Relaxed structures: P4/nmm ZrSiS(001) on P63/mmc Ru(0001)

6 cells of ZrSiS(001) on 12 of Ru(0001), with [120] along [11-20]; the film is strained by +3.7% and −3.1% in the plane and +0.1% along its normal. The learned potential PET-MAD placed the film on the substrate, for up to three pairs of terminations. DFT then relaxed up to 6 Å on each side of the interface, with the rest of the substrate held and the rest of the film rigid, and the same atoms of each slab alone.

The interface (72 Ru, 24 S, 24 Si and 24 Zr atoms), relaxed in r2SCAN+rVV10:
144
Lattice="-8.0975 0 0 2.6992 -9.3502 0 0 0 40.32" pbc="T T F"
Ru -5.397 -7.793 6.725
Ru -2.698 -7.793 6.725
Ru 0.001 -7.793 6.725
Ru -4.048 -5.455 6.725
Ru -1.349 -5.455 6.725
Ru 1.35 -5.455 6.725
Ru -5.397 -3.118 6.725
Ru -2.698 -3.118 6.725
Ru 0.001 -3.118 6.725
Ru -6.747 -0.78 6.725
Ru -4.048 -0.78 6.725
Ru -1.349 -0.78 6.725
Ru -4.049 -8.571 8.777
Ru -1.349 -8.571 8.777
Ru 1.35 -8.571 8.777
Ru -5.398 -6.233 8.777
Ru -2.699 -6.233 8.777
Ru 0 -6.233 8.777
Ru -6.748 -3.896 8.777
Ru -4.049 -3.896 8.777
Ru -1.349 -3.896 8.777
Ru -5.398 -1.558 8.777
Ru -2.699 -1.558 8.777
Ru 0 -1.558 8.777
Ru -5.399 -7.793 10.928
Ru -2.7 -7.793 10.928
Ru -0.001 -7.793 10.928
Ru -4.049 -5.455 10.928
Ru -1.35 -5.455 10.928
Ru 1.349 -5.455 10.928
Ru -5.399 -3.118 10.928
Ru -2.7 -3.118 10.928
Ru -0.001 -3.118 10.928
Ru -6.749 -0.78 10.928
Ru -4.049 -0.78 10.928
Ru -1.35 -0.78 10.928
Ru -4.046 -8.582 13.086
Ru -1.343 -8.582 13.084
Ru 1.354 -8.576 13.09
Ru -5.398 -6.241 13.086
Ru -2.695 -6.244 13.08
Ru 0 -6.239 13.079
Ru -6.749 -3.9 13.079
Ru -4.05 -3.906 13.088
Ru -1.351 -3.902 13.087
Ru -5.395 -1.57 13.081
Ru -2.699 -1.565 13.091
Ru -0.005 -1.562 13.097
Ru -5.394 -7.806 15.201
Ru -2.679 -7.807 15.184
Ru 0.008 -7.794 15.204
Ru -4.034 -5.467 15.192
Ru -1.361 -5.467 15.193
Ru 1.341 -5.441 15.184
Ru -5.411 -3.13 15.197
Ru -2.703 -3.116 15.211
Ru -0.022 -3.117 15.204
Ru -6.746 -0.776 15.203
Ru -4.042 -0.795 15.213
Ru -1.366 -0.775 15.231
Ru -5.402 -6.243 17.232
Ru -6.742 -3.91 17.225
Ru -4.052 -8.566 17.269
Ru -1.345 -8.57 17.282
Ru 1.366 -8.56 17.311
Ru -2.714 -6.253 17.256
Ru -0.012 -6.218 17.254
Ru -4.042 -3.899 17.271
Ru -1.346 -3.909 17.271
Ru -5.418 -1.571 17.259
Ru -2.682 -1.571 17.336
Ru 0.014 -1.569 17.275
S -2.574 -7.973 19.227
S -0.553 -4.911 19.299
S -6.843 -1.816 19.295
S -2.001 -0.256 19.317
S -5.582 -6.459 19.508
S -3.776 -3.33 19.472
Zr 0.044 -7.259 20.247
Zr -1.293 -2.573 20.236
Zr -4.455 -0.968 20.242
Zr -4.93 -8.828 20.258
Zr -3.117 -5.663 20.285
Zr -6.226 -4.124 20.305
Si -0.864 -8.794 22.424
Si 1.612 -8.025 22.445
Si -4.007 -7.243 22.439
Si -1.529 -6.461 22.433
Si 0.935 -5.687 22.442
Si -2.193 -4.119 22.438
Si 0.269 -3.345 22.442
Si -5.35 -2.553 22.444
Si -2.877 -1.78 22.435
Si -0.406 -1.013 22.427
Si -6.03 -0.223 22.436
Si -4.674 -4.9 22.473
Zr -2.43 -8.018 24.627
Zr -5.579 -6.46 24.627
Zr -0.631 -4.901 24.627
Zr -3.78 -3.343 24.627
Zr -6.929 -1.784 24.627
Zr -1.98 -0.226 24.627
S -4.905 -8.797 25.518
S 0.043 -7.239 25.518
S -3.106 -5.681 25.518
S -6.255 -4.122 25.518
S -1.306 -2.564 25.518
S -4.455 -1.006 25.518
S -2.431 -8.018 27.498
S -5.58 -6.459 27.498
S -0.631 -4.901 27.498
S -3.78 -3.343 27.498
S -6.929 -1.784 27.498
S -1.981 -0.226 27.498
Zr -4.904 -8.798 28.389
Zr 0.044 -7.239 28.389
Zr -3.105 -5.681 28.389
Zr -6.254 -4.122 28.389
Zr -1.305 -2.564 28.389
Zr -4.454 -1.006 28.389
Si -0.857 -8.796 30.541
Si -4.006 -7.238 30.541
Si 0.943 -5.679 30.541
Si -2.207 -4.121 30.541
Si -5.356 -2.562 30.541
Si -0.407 -1.004 30.541
Si 1.617 -8.017 30.552
Si -1.533 -6.459 30.552
Si -4.682 -4.9 30.552
Si 0.267 -3.342 30.552
Si -2.882 -1.784 30.552
Si -6.031 -0.225 30.552
Zr -2.432 -8.015 32.702
Zr -5.581 -6.457 32.702
Zr -0.633 -4.899 32.702
Zr -3.782 -3.34 32.702
Zr -6.931 -1.782 32.702
Zr -1.982 -0.224 32.702
S -4.906 -8.795 33.66
S 0.042 -7.237 33.66
S -3.107 -5.678 33.66
S -6.256 -4.12 33.66
S -1.308 -2.562 33.66
S -4.457 -1.003 33.66

The strained slab of P4/nmm ZrSiS(001) alone (24 S, 24 Si and 24 Zr atoms), relaxed in r2SCAN+rVV10:
72
Lattice="-8.0975 0 0 2.6992 -9.3502 0 0 0 28" pbc="T T F"
S -2.437 -8.004 6.799
S -5.586 -6.446 6.799
S -0.638 -4.888 6.799
S -3.787 -3.329 6.799
S -6.936 -1.771 6.799
S -1.988 -0.212 6.799
Zr -4.911 -8.783 7.782
Zr 0.037 -7.225 7.782
Zr -3.111 -5.667 7.782
Zr -6.261 -4.108 7.782
Zr -1.312 -2.55 7.782
Zr -4.461 -0.991 7.782
Si -0.862 -8.784 9.931
Si 1.612 -8.004 9.947
Si -4.011 -7.225 9.931
Si -1.537 -6.446 9.947
Si 0.937 -5.667 9.931
Si -4.686 -4.888 9.946
Si -2.212 -4.108 9.931
Si 0.262 -3.329 9.947
Si -5.361 -2.55 9.931
Si -2.886 -1.771 9.947
Si -0.412 -0.992 9.931
Si -6.036 -0.212 9.947
Zr -2.436 -8.005 12.123
Zr -5.585 -6.446 12.123
Zr -0.637 -4.888 12.123
Zr -3.786 -3.329 12.123
Zr -6.935 -1.771 12.123
Zr -1.986 -0.213 12.123
S -4.911 -8.784 13.014
S 0.037 -7.226 13.014
S -3.112 -5.667 13.014
S -6.261 -4.109 13.014
S -1.312 -2.551 13.014
S -4.462 -0.992 13.014
S -2.437 -8.004 14.993
S -5.586 -6.446 14.993
S -0.637 -4.888 14.993
S -3.786 -3.329 14.993
S -6.935 -1.771 14.993
S -1.987 -0.213 14.993
Zr -4.911 -8.784 15.885
Zr 0.038 -7.226 15.885
Zr -3.111 -5.668 15.885
Zr -6.26 -4.109 15.885
Zr -1.312 -2.551 15.885
Zr -4.461 -0.992 15.885
Si -0.863 -8.783 18.036
Si 1.61 -8.004 18.048
Si -4.012 -7.224 18.036
Si -1.539 -6.446 18.048
Si 0.936 -5.666 18.036
Si -4.688 -4.887 18.048
Si -2.213 -4.107 18.036
Si 0.261 -3.329 18.048
Si -5.362 -2.549 18.036
Si -2.888 -1.77 18.048
Si -0.413 -0.991 18.036
Si -6.037 -0.212 18.048
Zr -2.438 -8.002 20.197
Zr -5.587 -6.444 20.197
Zr -0.639 -4.885 20.197
Zr -3.788 -3.327 20.197
Zr -6.937 -1.768 20.197
Zr -1.989 -0.21 20.197
S -4.913 -8.782 21.156
S 0.036 -7.223 21.156
S -3.113 -5.665 21.156
S -6.262 -4.107 21.156
S -1.314 -2.548 21.156
S -4.463 -0.99 21.156
